Relaxed structures: MgMoO4

In MgMoO4, one Mg atom in 4 was replaced by Sc or Re. All runs used one cell of 24 atoms, in which the atoms and the lattice relaxed.

Sc substituting for Mg in MgMoO4 (P2/c), 1 in 4, spin-polarized, relaxed in r2SCAN (VASP):
24
Lattice="-4.6753 0 -4.9041 4.7647 0 -4.9796 -4.72 -5.678 0.0377" pbc="T T T"
Mg 0.059 -1.015 -8.685
Mo -2.282 -3.903 -8.629
O -5.761 -5.027 -7.895
O -1.271 -2.23 -7.691
O -3.333 -3.433 -7.121
O 1.187 -0.666 -6.965
Mo -2.275 -1.782 -6.157
Sc -4.664 -4.658 -6.14
O 3.622 -0.7 -5.493
O -1.075 -0.666 -5.389
O -1.298 -3.441 -5.25
O -5.995 -3.433 -5.158
O 1.383 -2.23 -4.664
O -3.339 -2.251 -4.635
O -8.238 -4.98 -4.405
O -3.567 -5.027 -4.384
Mo -2.326 -3.855 -3.688
Mg 0.052 -1.015 -3.67
O -5.855 -4.98 -2.895
O -1.314 -2.251 -2.74
O -3.354 -3.441 -2.125
O 1.165 -0.7 -1.957
Mg -4.709 -4.669 -1.198
Mo -2.378 -1.782 -1.218

Sc substituting for Mg in MgMoO4 (P2/c), 1 in 4, spin-polarized, relaxed in PBEsol (VASP):
24
Lattice="-4.6678 0 -4.896 4.7669 0 -4.9808 -4.7174 -5.6564 0.0424" pbc="T T T"
Mg 0.076 -1.014 -8.672
Mo -2.272 -3.875 -8.621
O -5.76 -4.997 -7.874
O -1.27 -2.229 -7.69
O -3.321 -3.419 -7.094
O 1.188 -0.665 -6.94
Mo -2.276 -1.785 -6.153
Sc -4.655 -4.634 -6.131
O 3.631 -0.693 -5.495
O -1.064 -0.665 -5.406
O -5.99 -3.419 -5.167
O -1.297 -3.426 -5.237
O 1.394 -2.229 -4.656
O -3.327 -2.247 -4.618
O -8.242 -4.964 -4.375
O -3.551 -4.997 -4.388
Mo -2.322 -3.834 -3.683
Mg 0.048 -1.014 -3.674
O -5.836 -4.964 -2.905
O -1.316 -2.247 -2.747
O -3.346 -3.426 -2.128
O 1.16 -0.693 -1.955
Mg -4.705 -4.654 -1.192
Mo -2.367 -1.785 -1.212

Re substituting for Mg in MgMoO4 (P2/c), 1 in 4, spin-polarized, relaxed in r2SCAN (VASP):
24
Lattice="-4.6596 0 -4.9987 4.6519 0 -4.9832 -4.6558 -5.6585 -0.0077" pbc="T T T"
Mo -2.335 -3.889 -8.738
Mg -0.031 -0.952 -8.741
O -5.746 -4.967 -7.912
O -1.389 -2.223 -7.781
O -3.409 -3.506 -7.056
O 1.13 -0.682 -7.014
Re -4.661 -4.835 -6.246
Mo -2.403 -1.806 -6.244
O -1.14 -0.682 -5.463
O 3.535 -0.681 -5.47
O -5.912 -3.506 -5.437
O -1.316 -3.42 -5.277
O -3.369 -2.203 -4.679
O 1.38 -2.223 -4.697
O -3.576 -4.967 -4.581
O -8.228 -4.927 -4.54
Mo -2.331 -3.803 -3.747
Mg 0.022 -0.952 -3.737
O -5.745 -4.927 -2.97
O -1.292 -2.203 -2.816
O -3.346 -3.42 -2.218
O 1.115 -0.681 -2.009
Mg -4.657 -4.642 -1.255
Mo -2.258 -1.806 -1.25

Re substituting for Mg in MgMoO4 (P2/c), 1 in 4, spin-polarized, relaxed in PBEsol (VASP):
24
Lattice="-4.6573 0 -4.9752 4.6434 0 -4.954 -4.6504 -5.6547 -0.0106" pbc="T T T"
Mo -2.337 -3.85 -8.693
Mg -0.043 -0.973 -8.691
O -5.758 -4.888 -7.841
O -1.373 -2.234 -7.759
O -3.422 -3.48 -7.08
O 1.138 -0.63 -6.886
Re -4.659 -4.831 -6.216
Mo -2.386 -1.839 -6.188
O -1.155 -0.63 -5.526
O -5.897 -3.48 -5.353
O 3.533 -0.707 -5.449
O -1.325 -3.42 -5.307
O 1.355 -2.234 -4.653
O -3.561 -4.888 -4.592
O -3.351 -2.217 -4.6
O -8.193 -4.957 -4.465
Mo -2.33 -3.8 -3.729
Mg 0.026 -0.973 -3.721
O -5.769 -4.957 -3.014
O -1.31 -2.217 -2.857
O -3.335 -3.42 -2.151
O 1.106 -0.707 -1.987
Mg -4.652 -4.685 -1.252
Mo -2.275 -1.839 -1.269
